Relaxed point defects in TiSiO4 (F-43m)

Each is one defect in a periodic cell, named by the atoms that it adds and removes. Nearby atoms may have rearranged, and its site needn't be the most stable one. Unless it was free, the lattice is the bulk crystal's, which may come from another functional.

One O vacancy (O31Si8Ti8, charge +2), loosely relaxed in r2SCAN:
47
Lattice="-7.8897 0 7.8897 0 7.8897 7.8897 -7.8897 7.8897 0" pbc="T T T"
Ti -0.052 4.025 4.006
Ti -3.899 7.82 3.993
O -10.758 8.899 4.944
O -6.89 4.999 4.956
O -5.003 6.841 4.967
O -8.905 10.776 4.955
Si -5.962 5.917 5.896
Si -9.837 9.823 5.884
O -4.987 4.966 6.781
O -10.783 10.802 6.769
O -6.851 6.843 6.857
O -8.918 8.934 6.851
Ti -3.925 3.948 7.761
Ti -0.136 7.775 7.828
Ti -7.886 7.891 7.898
Ti -3.954 11.828 7.897
O -12.917 10.71 8.795
O -10.795 4.969 8.925
O -8.934 6.855 8.937
O -6.848 8.924 8.933
O -4.982 10.795 8.926
O -10.846 12.819 8.901
O -8.991 14.689 8.903
Si -9.868 5.913 9.839
Si -5.916 9.86 9.859
Si -9.937 13.732 9.877
Si -13.427 10.233 10.185
O -8.953 4.989 10.812
O -10.81 6.826 10.797
O -12.855 8.928 10.798
O -4.974 8.938 10.799
O -6.845 10.798 10.794
O -14.682 10.897 10.808
O -8.957 12.825 10.755
O -10.846 14.698 10.77
Ti -3.956 7.892 11.823
Ti -7.892 11.815 11.817
O -10.759 8.863 12.907
O -8.908 10.752 12.872
O -14.829 12.957 12.946
O -12.905 14.777 12.894
Si -9.875 9.879 13.798
Si -13.789 13.825 13.825
O -10.804 10.781 14.736
O -8.923 8.939 14.783
O -12.898 12.884 14.761
O -14.712 14.79 14.813

One O vacancy (O31Si8Ti8, charge +1, atomic moments summing to 0.5 μB), loosely relaxed in r2SCAN:
47
Lattice="-7.8897 0 7.8897 0 7.8897 7.8897 -7.8897 7.8897 0" pbc="T T T"
Ti -7.887 7.916 0.07
Ti -3.93 7.866 3.968
O -10.752 8.906 4.943
O -6.881 5.002 4.953
O -5.001 6.857 4.973
O -8.888 10.774 4.958
Si -5.943 5.913 5.898
Si -9.837 9.841 5.887
O -4.982 4.96 6.793
O -10.784 10.808 6.781
O -6.853 6.834 6.859
O -8.922 8.935 6.855
Ti -3.939 3.931 7.809
Ti -7.889 7.885 7.896
Ti -3.95 11.834 7.893
O -12.946 10.677 8.753
O -10.796 4.971 8.939
O -8.938 6.856 8.943
O -6.847 8.919 8.932
O -4.984 10.79 8.919
O -10.795 12.872 8.856
O -8.904 14.785 8.997
Si -9.869 5.915 9.863
Si -13.753 9.921 9.898
Si -5.915 9.859 9.858
Si -9.893 13.777 9.854
O -12.914 8.87 10.745
O -14.754 10.827 10.738
O -8.942 4.989 10.822
O -10.811 6.84 10.807
O -4.973 8.935 10.795
O -6.847 10.795 10.792
O -8.958 12.825 10.756
O -10.847 14.692 10.776
Ti -3.952 7.885 11.828
Ti -7.9 11.817 11.819
Ti -7.896 3.99 11.864
O -10.751 8.856 12.929
O -8.906 10.748 12.875
O -12.906 14.783 12.901
O -14.822 12.957 12.95
Si -9.849 9.858 13.829
Si -13.812 13.85 13.851
O -10.803 10.791 14.731
O -8.873 9.001 14.85
O -12.896 12.89 14.764
O -14.668 14.837 14.86

One Ti vacancy (O32Si8Ti7, charge -4), loosely relaxed in r2SCAN:
47
Lattice="-7.8897 0 7.8897 0 7.8897 7.8897 -7.8897 7.8897 0" pbc="T T T"
O -6.867 5.005 5.003
O -4.996 6.874 5.009
O -10.776 8.914 4.996
O -8.914 10.788 5.006
Si -5.913 5.918 5.918
Si -9.867 9.868 5.915
O -5.004 5.005 6.878
O -6.857 6.86 6.858
O -8.923 8.926 6.855
O -10.785 10.778 6.87
Ti -7.891 7.892 7.89
Ti -11.845 11.826 7.943
O -10.777 5.001 8.91
O -8.923 6.856 8.921
O -6.857 8.924 8.923
O -5 10.775 8.907
O -8.946 14.699 8.889
O -14.751 8.918 8.962
O -12.84 10.838 9.006
O -10.864 12.803 9.028
Si -13.867 9.805 9.821
Si -9.812 13.846 9.798
Si -9.865 5.916 9.865
Si -5.913 9.864 9.865
O -8.908 5.004 10.777
O -10.778 6.872 10.778
O -4.998 8.907 10.774
O -6.864 10.779 10.781
O -9.005 12.826 10.844
O -10.83 14.673 10.832
O -12.821 9.021 10.857
O -14.664 10.849 10.852
Ti -11.833 7.942 11.836
Ti -15.732 11.839 11.838
Ti -7.934 11.839 11.833
Ti -11.824 15.731 11.826
O -10.852 9.03 12.812
O -9.014 10.861 12.818
O -14.652 12.823 12.819
O -12.805 14.649 12.807
Si -13.844 13.859 13.849
Si -9.812 9.819 13.851
O -8.935 8.938 14.722
O -10.844 10.853 14.659
O -12.816 12.82 14.654
O -14.71 14.75 14.72
Ti -11.833 11.835 15.732

One Ti vacancy (O32Si8Ti7, charge -3, atomic moments summing to 0.8 μB), loosely relaxed in r2SCAN:
47
Lattice="-7.8897 0 7.8897 0 7.8897 7.8897 -7.8897 7.8897 0" pbc="T T T"
O -6.861 5 4.998
O -4.988 6.868 5.008
O -10.781 8.922 4.989
O -8.921 10.797 5.004
Si -5.912 5.918 5.919
Si -9.867 9.87 5.917
O -5 4.998 6.876
O -6.855 6.857 6.857
O -8.926 8.929 6.853
O -10.793 10.782 6.865
Ti -7.891 7.891 7.889
Ti -11.85 11.821 7.933
O -10.781 4.997 8.916
O -8.924 6.854 8.922
O -6.856 8.925 8.928
O -4.995 10.78 8.914
O -8.931 14.7 8.86
O -14.767 8.894 8.97
O -12.861 10.815 8.979
O -10.847 12.81 9.011
Si -13.866 9.804 9.831
Si -9.817 13.839 9.8
Si -9.864 5.918 9.866
Si -5.915 9.865 9.865
O -8.912 5 10.784
O -10.781 6.87 10.783
O -4.992 8.913 10.781
O -14.685 10.833 10.844
O -6.858 10.785 10.788
O -8.981 12.841 10.822
O -10.804 14.71 10.807
O -12.831 9.01 10.853
Ti -11.833 7.934 11.838
Ti -15.745 11.838 11.838
Ti -7.922 11.84 11.834
Ti -11.821 15.748 11.824
O -10.848 9.026 12.818
O -9.002 10.854 12.825
O -14.671 12.831 12.839
O -12.814 14.67 12.823
Si -9.819 9.826 13.843
Si -13.834 13.849 13.841
O -8.925 8.931 14.718
O -10.834 10.84 14.68
O -12.834 12.828 14.676
O -14.72 14.759 14.732
Ti -11.831 11.832 15.746

One Si vacancy (O32Si7Ti8, charge -4), loosely relaxed in r2SCAN:
47
Lattice="-7.8897 0 7.8897 0 7.8897 7.8897 -7.8897 7.8897 0" pbc="T T T"
Ti -7.904 3.958 3.954
Ti -11.826 7.878 3.954
O -6.913 4.995 5
O -5.043 6.827 5.008
O -10.785 8.87 4.995
O -8.922 10.707 4.967
Si -5.924 5.902 5.932
Si -9.856 9.856 5.91
O -6.901 6.839 6.848
O -8.928 8.876 6.83
O -10.785 10.724 6.843
O -5.086 4.956 6.874
Ti -11.826 3.954 7.881
Ti -15.719 7.949 7.928
Ti -7.899 7.881 7.88
Ti -11.871 11.777 7.95
O -14.764 8.897 8.834
O -10.787 4.998 8.871
O -8.946 6.849 8.874
O -6.847 8.934 8.933
O -12.759 10.831 8.921
O -4.988 10.792 8.936
O -10.778 12.893 8.984
O -8.914 14.763 9.018
Si -9.87 5.925 9.855
Si -5.919 9.863 9.865
Si -9.853 13.821 9.862
O -8.937 4.994 10.72
O -10.809 6.861 10.71
O -4.991 8.933 10.794
O -6.85 10.794 10.793
O -14.802 10.86 10.812
O -8.937 12.894 10.849
O -10.788 14.737 10.84
O -12.879 8.856 10.886
Ti -11.901 7.934 11.792
Ti -15.73 11.783 11.768
O -10.809 9.012 12.87
O -8.955 10.857 12.876
O -14.656 12.86 12.863
O -12.815 14.718 12.877
Si -9.869 9.869 13.802
Si -13.802 13.798 13.8
O -8.93 9.007 14.73
O -10.79 10.847 14.732
O -12.823 12.876 14.727
O -14.668 14.733 14.728

One Si vacancy (O32Si7Ti8, charge -3, atomic moments summing to 0.8 μB), loosely relaxed in r2SCAN:
47
Lattice="-7.8897 0 7.8897 0 7.8897 7.8897 -7.8897 7.8897 0" pbc="T T T"
O -8.451 7.216 1.336
O -5.757 8.561 3.797
Ti -7.854 3.944 4.036
Ti -4.307 7.805 4.171
O -8.895 10.537 4.656
O -10.854 8.837 5.081
O -6.804 4.761 5.255
O -4.791 6.475 5.403
Si -9.748 9.811 5.807
Si -5.846 5.63 6.281
O -8.794 8.828 6.715
O -10.485 10.874 6.743
O -6.87 6.636 7.095
O -5.078 4.689 7.324
Ti -7.712 0.135 7.708
Ti -4.048 11.829 7.844
Ti -7.947 7.808 7.938
O -14.379 9.144 8.091
Ti -11.375 11.864 8.071
O -10.23 13.251 8.648
O -10.979 5.083 8.84
O -5.044 10.751 8.931
O -9.157 6.966 8.985
O -6.917 8.885 8.996
O -11.62 10.898 9.405
Si -9.491 14.041 9.834
Si -10.233 6.106 9.892
Si -5.94 9.81 9.899
O -7.484 3.449 10.09
O -11.344 7.052 10.548
O -4.964 8.867 10.785
O -10.61 14.823 10.754
O -6.822 10.747 10.884
O -8.692 13.024 10.854
O -9.449 5.266 11.02
Ti -8.141 4.022 11.528
Ti -11.767 15.706 11.811
O -14.764 12.81 12.588
O -12.789 14.557 12.748
O -9.056 10.814 12.796
O -11.004 9.003 12.871
Si -13.885 13.681 13.596
Si -9.977 9.847 13.751
O -14.789 14.671 14.484
O -9.037 8.886 14.627
O -13.033 12.721 14.615
O -10.803 10.838 14.764

One interstitial O atom (O33Si8Ti8, charge -2), loosely relaxed in r2SCAN:
49
Lattice="-7.8897 0 7.8897 0 7.8897 7.8897 -7.8897 7.8897 0" pbc="T T T"
Ti -7.836 7.935 0.185
Ti -7.86 3.94 4.019
Ti -11.824 7.903 3.992
O -4.993 6.872 5.011
O -10.836 8.991 5.035
O -8.909 10.772 4.986
O -6.787 4.953 5.054
Si -5.86 5.911 6.002
Si -9.882 9.926 5.982
O -6.877 6.881 6.839
O -8.925 8.914 6.842
O -4.984 5.067 7.028
O -10.723 10.832 6.981
Ti -11.824 3.946 7.897
Ti -7.904 7.892 7.893
O -13.287 10.314 8.044
Ti -11.981 11.687 8.119
O -8.952 6.843 8.93
O -4.993 10.783 8.915
O -10.701 12.929 8.862
O -10.778 4.944 8.976
O -6.87 8.934 8.957
O -8.857 14.759 9.11
O -14.811 8.871 9.221
Si -13.586 10.079 9.689
Si -9.857 5.912 9.901
Si -5.917 9.861 9.877
O -12.415 11.312 9.92
Si -9.867 13.771 9.903
O -12.809 8.924 10.696
O -14.76 10.856 10.682
O -8.903 5.015 10.837
O -10.805 6.843 10.812
O -4.967 8.926 10.79
O -6.827 10.81 10.815
O -8.945 12.858 10.919
O -10.788 14.72 10.886
Ti -11.866 7.932 11.812
Ti -15.723 11.801 11.817
O -10.776 8.924 12.9
O -8.855 10.738 12.947
O -14.716 12.86 12.926
O -12.907 14.788 12.919
Si -9.833 9.82 13.864
Si -13.828 13.837 13.862
O -10.792 10.811 14.736
O -12.836 12.911 14.771
O -14.724 14.745 14.84
O -8.953 8.932 14.873

One interstitial Si atom (O32Si9Ti8, charge +2), loosely relaxed in r2SCAN:
49
Lattice="-7.8897 0 7.8897 0 7.8897 7.8897 -7.8897 7.8897 0" pbc="T T T"
Ti -7.834 3.994 3.921
Ti -0.112 3.899 3.951
Ti -3.95 7.821 4.201
O -6.969 5.156 5.012
O -10.889 8.928 5.021
O -9.027 10.825 5.064
O -5.208 7.126 5.244
Si -10.051 9.937 5.957
Si -6.213 6.112 6.06
O -11.104 10.975 6.7
O -5.255 5.206 7.04
O -7.242 6.963 6.951
O -9.258 9.146 7.12
Ti -3.996 4.221 7.807
Ti -15.487 7.822 7.789
Ti -3.891 11.718 7.854
Ti -8.184 8.038 8.073
O -14.258 8.827 8.811
O -4.969 10.653 8.821
O -10.698 13.018 8.77
O -8.649 14.724 8.859
O -10.874 4.949 8.957
O -7.047 9.017 9.057
O -9.227 7.038 9.171
O -12.625 11.001 9.329
Si -9.7 13.89 9.77
Si -13.825 9.885 9.889
Si -5.919 9.862 9.87
Si -10.044 5.892 9.965
Si -11.481 10.64 10.617
O -14.939 10.648 10.699
O -8.924 12.808 10.689
O -10.608 14.876 10.66
O -5.019 8.851 10.763
O -6.661 10.933 10.846
O -9.038 5.002 10.876
O -11.108 6.653 10.981
O -12.591 9.32 10.964
Ti -3.893 7.859 11.748
O -12.725 14.511 12.671
O -8.867 10.754 12.787
O -14.684 12.734 12.76
O -10.612 8.793 12.935
Si -13.675 13.649 13.656
Si -9.663 9.816 13.835
O -12.778 12.683 14.589
O -14.559 14.651 14.591
O -8.627 8.928 14.71
O -10.62 10.692 14.785

One interstitial Si atom (O32Si9Ti8, charge +1, atomic moments summing to 0.4 μB), loosely relaxed in r2SCAN:
49
Lattice="-7.8897 0 7.8897 0 7.8897 7.8897 -7.8897 7.8897 0" pbc="T T T"
Ti -7.842 3.997 3.931
Ti -0.101 3.91 3.958
Ti -3.97 7.854 4.145
O -6.956 5.134 5.03
O -10.878 8.922 5.002
O -9.025 10.824 5.057
O -5.19 7.099 5.217
Si -10.045 9.93 5.947
Si -6.169 6.093 6.059
O -11.092 10.945 6.698
O -7.2 6.958 6.945
O -5.233 5.182 7.044
O -9.224 9.107 7.066
Ti -4.005 4.156 7.847
Ti -15.508 7.841 7.806
Ti -3.894 11.724 7.856
Ti -8.163 8.025 8.052
O -14.344 8.865 8.838
O -4.979 10.665 8.826
O -10.709 13.01 8.791
O -8.677 14.726 8.853
O -10.869 4.945 8.955
O -7.037 9.013 9.049
O -9.183 6.99 9.13
O -12.685 10.991 9.283
Si -9.72 13.88 9.77
Si -13.816 9.91 9.912
Si -5.928 9.866 9.87
Si -10.033 5.893 9.958
Si -11.356 10.611 10.592
O -14.955 10.671 10.715
O -8.895 12.856 10.712
O -10.614 14.888 10.66
O -5.02 8.861 10.76
O -6.669 10.929 10.849
O -9.037 4.998 10.873
O -11.083 6.669 10.952
O -12.656 9.269 10.957
Ti -3.897 7.857 11.744
O -12.737 14.535 12.686
O -8.862 10.773 12.818
O -14.71 12.771 12.796
O -10.652 8.825 12.944
Si -13.679 13.669 13.674
Si -9.691 9.819 13.829
O -12.776 12.7 14.6
O -14.54 14.674 14.625
O -8.652 8.918 14.695
O -10.614 10.698 14.817

O in place of one Ti atom (O33Si8Ti7, charge +2, atomic moments summing to 3.3 μB), loosely relaxed in r2SCAN:
48
Lattice="-7.8897 0 7.8897 0 7.8897 7.8897 -7.8897 7.8897 0" pbc="T T T"
Ti -3.795 7.641 4.012
O -10.812 9.018 4.832
O -8.739 10.656 4.802
O -5.043 6.68 4.869
O -7.05 4.952 5.045
Si -9.791 9.869 5.762
Si -5.996 5.858 5.902
O -10.633 10.962 6.617
O -5.062 4.885 6.81
O -6.812 6.886 6.845
O -8.99 8.878 6.753
Ti -3.763 4.043 7.719
O -1.709 7.733 7.775
Ti -7.946 7.887 7.845
Ti -4.047 11.76 8.038
O -14.152 9.1 8.637
O -10.614 13.144 8.609
O -8.987 6.788 8.842
O -7.034 9 8.941
O -10.74 4.796 8.994
O -12.371 10.838 8.999
O -9.013 15.254 8.969
O -5.274 10.987 9.094
Si -9.741 5.759 9.833
Si -9.995 13.969 9.826
Si -13.308 9.879 9.879
Si -6.208 9.965 9.942
O -8.645 4.837 10.605
O -11.057 14.882 10.6
O -12.504 8.813 10.767
O -14.387 10.671 10.767
O -9.064 13.116 10.816
O -10.603 6.58 10.941
O -5.253 9.078 10.91
O -7.249 10.828 10.86
Ti -15.565 11.708 11.714
Ti -4.09 8.035 11.784
Ti -8.184 11.893 11.94
O -14.577 12.78 12.81
O -12.911 14.834 12.911
O -10.674 8.573 13.111
O -9.102 10.758 13.127
Si -13.692 13.729 13.763
Si -10.03 9.757 13.969
O -12.779 12.889 14.771
O -14.736 14.568 14.796
O -11.074 10.502 14.921
O -9.013 8.895 15.225

O in place of one Ti atom (O33Si8Ti7, charge -2), loosely relaxed in r2SCAN:
48
Lattice="-7.8897 0 7.8897 0 7.8897 7.8897 -7.8897 7.8897 0" pbc="T T T"
Ti -7.875 4.208 3.826
Ti -7.931 11.561 3.815
O -6.714 5.236 4.81
O -9.049 10.545 4.843
O -4.838 7.127 4.914
O -11.063 8.796 5.197
Si -5.794 6.129 5.796
Si -9.998 9.778 5.918
O -8.046 1.541 6.607
O -4.866 5.184 6.724
O -6.753 7.037 6.748
O -10.767 10.879 6.838
O -9.04 8.878 6.893
O -7.158 13.535 7.128
Ti -3.888 4.122 7.851
Ti -7.89 7.898 7.868
Ti -3.822 11.609 7.928
O -7.94 0.953 8.055
O -14.408 8.839 8.399
O -12.918 10.993 8.843
O -8.84 6.715 8.866
O -10.841 4.979 8.95
O -6.948 8.966 8.963
O -4.855 10.582 9.032
O -10.841 13.022 8.968
O -9.638 15.463 9.443
Si -13.782 9.848 9.604
Si -9.827 5.866 9.845
Si -5.965 9.827 9.951
Si -10.112 14.114 10.022
O -14.964 10.498 10.486
O -12.727 9.027 10.579
O -6.876 10.938 10.718
O -8.937 4.922 10.812
O -10.673 6.939 10.752
O -8.975 13.138 10.789
O -5.287 8.802 11.007
O -11.283 14.355 11.203
Ti -11.624 8.1 11.757
Ti -12.198 15.578 12.126
O -14.548 12.351 12.651
O -8.914 11.106 12.834
O -10.424 8.976 12.871
O -13.248 14.587 13.198
Si -9.492 9.958 13.84
Si -13.973 13.28 13.949
O -12.658 12.382 14.53
O -10.46 10.573 14.981

O in place of one Ti atom (O33Si8Ti7, charge +1, atomic moments summing to 2.4 μB), loosely relaxed in r2SCAN:
48
Lattice="-7.8897 0 7.8897 0 7.8897 7.8897 -7.8897 7.8897 0" pbc="T T T"
Ti -3.751 7.718 4.018
O -8.796 10.614 4.756
O -5.023 6.764 4.874
O -10.812 8.905 4.874
O -7.008 4.998 4.996
Si -9.798 9.823 5.75
Si -5.955 5.891 5.879
O -10.661 10.895 6.618
O -8.948 8.875 6.748
O -5.025 4.896 6.765
O -6.788 6.877 6.852
Ti -3.774 4.006 7.718
O -1.586 7.709 7.76
Ti -7.924 7.88 7.846
Ti -4.067 11.791 7.956
O -10.582 13.117 8.575
O -8.979 6.8 8.832
O -10.794 4.874 8.91
O -7.001 8.989 8.942
O -14.313 8.931 9.009
O -12.405 10.848 8.984
O -9.082 15.313 9.047
O -5.22 10.952 9.051
Si -9.781 5.782 9.8
Si -9.997 13.93 9.814
Si -13.329 9.9 9.924
Si -6.15 9.949 9.923
O -8.734 4.813 10.561
O -11.083 14.772 10.629
O -14.377 10.76 10.786
O -7.174 10.833 10.844
O -9.042 13.078 10.79
O -10.639 6.628 10.892
O -12.357 9.011 10.874
O -5.203 9.06 10.891
Ti -15.625 11.717 11.692
Ti -4.108 7.961 11.802
Ti -8.125 11.889 11.918
O -14.718 12.824 12.789
O -12.987 14.8 12.879
O -9.004 10.739 13.122
O -10.555 8.532 13.155
Si -13.831 13.747 13.767
Si -9.956 9.761 13.975
O -12.866 12.867 14.714
O -11.038 10.568 14.834
O -14.818 14.548 14.836
O -9.023 8.977 15.327

O in place of one Ti atom (O33Si8Ti7, charge -3, atomic moments summing to 0.9 μB), loosely relaxed in r2SCAN:
48
Lattice="-7.8897 0 7.8897 0 7.8897 7.8897 -7.8897 7.8897 0" pbc="T T T"
Ti -7.836 11.54 3.931
O -6.895 5.301 4.722
O -9.008 10.561 4.947
O -4.851 7.021 4.952
O -11.035 8.814 5.147
Si -5.911 6.075 5.748
Si -10.018 9.78 5.95
O -5.107 5.027 6.694
O -6.823 7.037 6.709
O -10.835 10.874 6.828
O -9.12 8.866 6.965
O -7.026 13.613 7.281
Ti -4.083 4.008 7.829
Ti -7.903 7.892 7.878
O -15.128 9.128 8.686
O -13.006 10.761 8.792
O -8.779 6.69 8.91
O -6.924 8.977 8.92
O -10.727 4.902 8.951
O -14.094 8.209 9.042
O -4.863 10.625 8.963
O -11.114 12.934 8.983
O -2.167 7.55 9.102
Si -13.713 9.679 9.779
Si -9.74 5.787 9.874
Si -5.982 9.904 9.899
Si -10.318 14.135 9.868
O -9.03 13.294 10.53
O -6.952 11.008 10.601
O -8.799 4.82 10.777
O -10.6 6.794 10.815
O -12.483 9.111 10.772
O -14.724 10.393 10.847
O -5.305 8.909 10.995
O -11.353 14.395 11.175
Ti -8.031 12.194 11.535
Ti -11.548 7.995 11.836
Ti -4.347 7.756 12.097
O -9.274 11.319 12.492
O -10.416 8.972 12.821
O -14.553 12.448 12.783
O -13.257 14.684 13.219
Si -9.435 10.08 13.613
O -8.008 9.616 14.026
Si -13.914 13.38 14.038
O -12.564 12.499 14.522
O -10.43 10.662 14.805
Ti -11.632 11.609 15.752

O in place of one Si atom (O33Si7Ti8, charge +2, atomic moments summing to 1.7 μB), loosely relaxed in r2SCAN:
48
Lattice="-7.8897 0 7.8897 0 7.8897 7.8897 -7.8897 7.8897 0" pbc="T T T"
O -0.036 1.974 1.996
Ti -7.728 3.97 3.937
Ti -0.255 3.958 4.06
O -6.586 4.945 4.949
O -4.774 6.871 4.902
O -10.837 8.761 5.131
O -9.131 10.777 5.075
Si -5.663 5.878 5.895
Si -9.884 9.682 6.038
O -6.572 6.82 6.847
O -8.786 8.819 6.832
O -4.783 4.867 6.886
O -10.806 10.536 7.101
Ti -0.299 7.913 7.786
Ti -11.891 4.059 7.854
Ti -7.685 7.814 7.873
Ti -11.773 11.678 8.041
O -10.846 5.156 8.851
O -8.7 6.733 8.926
O -6.703 8.906 8.9
O -4.869 10.821 8.944
O -9.114 14.806 8.919
O -15.059 9.218 8.968
O -10.72 12.727 8.998
Si -9.826 5.974 9.784
O -12.148 10.459 9.832
Si -5.801 9.855 9.856
Si -9.851 13.752 9.941
O -12.38 9.167 9.975
O -10.655 7.05 10.701
O -15.021 10.62 10.686
O -9.112 4.941 10.84
O -4.859 8.932 10.801
O -6.773 10.764 10.781
O -8.739 12.944 10.772
O -10.846 14.568 10.903
Ti -11.775 8.008 11.676
Ti -11.875 15.694 11.885
O -10.888 9.195 12.641
O -13.069 14.733 12.846
O -8.821 10.861 12.881
O -14.913 12.84 12.912
Si -9.945 10.043 13.685
Si -13.976 13.837 13.824
O -10.871 11.009 14.576
O -9.221 8.941 14.664
O -14.945 14.833 14.705
O -13.096 12.943 14.827

O in place of one Si atom (O33Si7Ti8, charge -2), loosely relaxed in r2SCAN:
48
Lattice="-7.8897 0 7.8897 0 7.8897 7.8897 -7.8897 7.8897 0" pbc="T T T"
Ti -3.897 3.902 0.037
Ti -7.881 7.755 0.175
O -7.568 9.069 2.643
Ti -7.845 11.551 3.901
Ti -7.884 4.085 4.01
O -5.24 7.385 4.523
O -6.814 5.26 4.84
O -9.05 10.633 4.862
O -11.012 8.895 5.1
Si -5.838 6.362 5.602
Si -10.035 9.891 5.95
O -4.66 5.628 6.412
O -6.835 7.147 6.669
O -10.876 10.967 6.745
O -9.104 8.959 6.911
Ti -4.181 4.265 7.623
Ti -7.934 7.939 7.843
O -5.588 3.541 8.088
O -10.766 4.966 8.946
O -8.804 6.72 8.872
O -6.959 9.033 8.927
O -9.112 14.676 8.944
O -4.969 10.776 8.979
O -11.099 12.912 9.083
O -14.738 8.508 9.413
Si -9.674 5.763 9.872
Si -6.001 9.913 9.889
Si -10.067 13.766 9.924
O -11.677 9.03 10.436
O -8.67 4.647 10.528
O -5.147 8.918 10.844
O -6.882 10.914 10.805
O -9.087 12.868 10.875
O -10.866 14.811 10.899
O -10.406 6.543 11.047
O -14.715 10.225 10.977
Ti -11.462 7.987 11.69
Ti -4.114 7.873 11.903
O -14.767 12.637 12.915
O -13.07 14.659 12.869
O -10.43 8.841 13.033
O -8.735 10.925 13.108
Si -13.89 13.651 13.839
Si -9.649 9.866 13.954
O -12.836 12.779 14.713
O -10.699 10.74 14.857
O -14.799 14.535 14.86
O -8.682 9.047 14.99

O in place of one Si atom (O33Si7Ti8, charge +1, atomic moments summing to 0.9 μB), loosely relaxed in r2SCAN:
48
Lattice="-7.8897 0 7.8897 0 7.8897 7.8897 -7.8897 7.8897 0" pbc="T T T"
O -0.098 1.975 2.002
Ti -7.728 3.977 3.943
Ti -0.195 3.924 4.028
O -4.795 6.892 4.881
O -6.585 4.947 4.953
O -10.833 8.787 5.129
O -9.123 10.809 5.089
Si -5.642 5.882 5.896
Si -9.878 9.717 6.037
O -6.571 6.825 6.845
O -8.787 8.823 6.823
O -4.792 4.864 6.899
O -10.806 10.533 7.116
Ti -0.25 7.948 7.822
Ti -11.876 4.045 7.855
Ti -7.695 7.809 7.864
Ti -11.793 11.641 8.092
O -10.828 5.131 8.858
O -8.715 6.738 8.917
O -6.718 8.903 8.903
O -4.873 10.807 8.939
O -9.098 14.812 8.923
O -15.056 9.193 8.95
O -10.715 12.729 9.007
O -12.311 10.494 9.684
Si -9.82 5.964 9.805
Si -5.809 9.85 9.855
Si -9.844 13.761 9.927
O -12.44 9.171 10.039
O -10.67 7.037 10.699
O -9.074 4.941 10.836
O -4.873 8.924 10.803
O -15.017 10.58 10.76
O -6.773 10.768 10.779
O -8.74 12.951 10.783
O -10.836 14.579 10.904
Ti -11.809 8.055 11.618
Ti -11.861 15.701 11.89
O -10.884 9.193 12.619
O -8.829 10.866 12.877
O -14.87 12.831 12.907
O -13.039 14.732 12.859
Si -9.938 10.014 13.683
Si -13.966 13.836 13.831
O -10.873 10.986 14.571
O -9.204 8.927 14.651
O -14.906 14.838 14.723
O -13.066 12.942 14.83

O in place of one Si atom (O33Si7Ti8, charge -1, atomic moments summing to 0.9 μB), loosely relaxed in r2SCAN:
48
Lattice="-7.8897 0 7.8897 0 7.8897 7.8897 -7.8897 7.8897 0" pbc="T T T"
Ti -3.885 3.891 0.036
Ti -7.878 7.75 0.152
O -7.448 9.143 2.566
Ti -7.854 11.59 3.92
Ti -7.899 4.059 3.986
O -5.221 7.326 4.574
O -6.848 5.243 4.835
O -9.018 10.619 4.852
O -11.008 8.908 5.097
Si -5.883 6.304 5.636
Si -10.024 9.889 5.947
O -4.733 5.542 6.455
O -6.855 7.132 6.67
O -10.844 10.986 6.74
O -9.097 8.968 6.916
Ti -4.154 4.23 7.651
Ti -7.932 7.948 7.85
O -5.538 3.447 8.175
O -10.748 4.953 8.948
O -8.802 6.738 8.889
O -6.942 9.033 8.915
O -4.944 10.768 8.983
O -11.064 12.936 9.044
O -9.074 14.715 8.983
O -14.644 8.611 9.352
Si -9.694 5.791 9.867
Si -5.987 9.91 9.883
Si -10.057 13.782 9.929
O -11.882 9.077 10.492
O -8.693 4.701 10.59
O -6.881 10.915 10.784
O -5.15 8.916 10.852
O -14.645 10.29 10.891
O -9.093 12.857 10.859
O -10.872 14.811 10.897
O -10.461 6.611 11
Ti -11.523 7.973 11.727
Ti -4.115 7.878 11.907
O -14.77 12.637 12.93
O -13.073 14.665 12.88
O -10.467 8.82 13.018
O -8.752 10.878 13.067
Si -13.874 13.65 13.849
Si -9.666 9.848 13.933
O -12.83 12.775 14.72
O -10.694 10.718 14.853
O -14.805 14.523 14.871
O -8.687 9.008 14.955

Ti in place of one O atom (O31Si8Ti9, charge +2, atomic moments summing to 1.7 μB), loosely relaxed in r2SCAN:
48
Lattice="-7.8897 0 7.8897 0 7.8897 7.8897 -7.8897 7.8897 0" pbc="T T T"
O -8.496 7.314 1.444
Ti -7.455 8.244 2.944
Ti -0.079 3.794 3.808
Ti -4.055 7.812 3.793
Ti -7.826 3.957 4.052
Ti -11.845 7.95 4.066
O -5.17 6.845 4.839
O -8.964 10.623 4.872
O -6.727 4.752 5.258
O -11.054 9.049 5.275
Si -5.864 5.903 6.006
Si -9.905 9.913 6.025
O -6.839 6.864 6.865
O -8.943 8.944 6.888
O -4.733 5.22 6.965
O -10.591 11.043 6.982
Ti -7.695 0.193 7.732
Ti -4.04 11.733 7.813
Ti -7.913 7.871 7.937
Ti -11.611 12.077 8.039
O -10.848 4.93 8.777
O -8.964 6.796 8.936
O -5.021 10.742 8.948
O -6.908 8.884 9.029
O -12.765 10.94 8.999
O -10.476 13.2 9.007
Si -13.864 9.8 9.373
Si -9.939 5.816 9.767
Si -5.946 9.838 9.919
Si -9.602 14.084 10.037
O -13.267 8.629 10.506
O -15.047 10.333 10.531
O -9.032 4.825 10.706
O -10.91 6.723 10.726
O -4.995 8.92 10.868
O -6.857 10.81 10.853
O -8.594 13.224 10.971
O -10.482 15.062 10.981
O -10.878 8.862 12.702
O -14.815 12.767 12.708
O -9.064 10.811 12.76
O -12.875 14.598 12.775
Si -9.956 9.813 13.677
Si -13.87 13.695 13.684
O -8.915 8.937 14.626
O -14.752 14.732 14.635
O -10.927 10.643 14.657
O -13.033 12.727 14.663
